Relaxed point defects in BaLa2ZnO5 (I4/mcm)

Each is one defect in a periodic cell, named by the atoms that it adds and removes. Nearby atoms may have rearranged, and its site needn't be the most stable one. Unless it was free, the lattice is the bulk crystal's, which may come from another functional.

One interstitial O atom (Ba2La4O11Zn2), relaxed in r2SCAN with the lattice free:
19
Lattice="-7.0079 0.0216 0.0202 0.0216 -7.0079 -0.0202 3.4983 -3.4984 5.7991" pbc="T T T"
O 0.02 -6.953 0.09
La -4.755 -5.73 0.083
La -1.306 -4.703 0.15
O -3.554 -3.497 0.11
La -5.804 -2.171 0.17
La -2.298 -1.2 0.188
O -0.902 -2.597 1.462
O -4.518 -7.952 1.656
O -2.533 -5.967 1.656
O 1.025 -4.524 1.677
Zn -3.682 -6.804 2.955
Ba 0.028 -6.841 3.026
Ba -3.665 -3.505 3.046
Zn -0.04 -3.459 3.016
O -1.856 -8.629 3.601
O 2.4 -5.899 4.334
O 1.05 -9.52 4.355
O -2.717 -7.768 4.438
O -0.987 -4.527 4.375
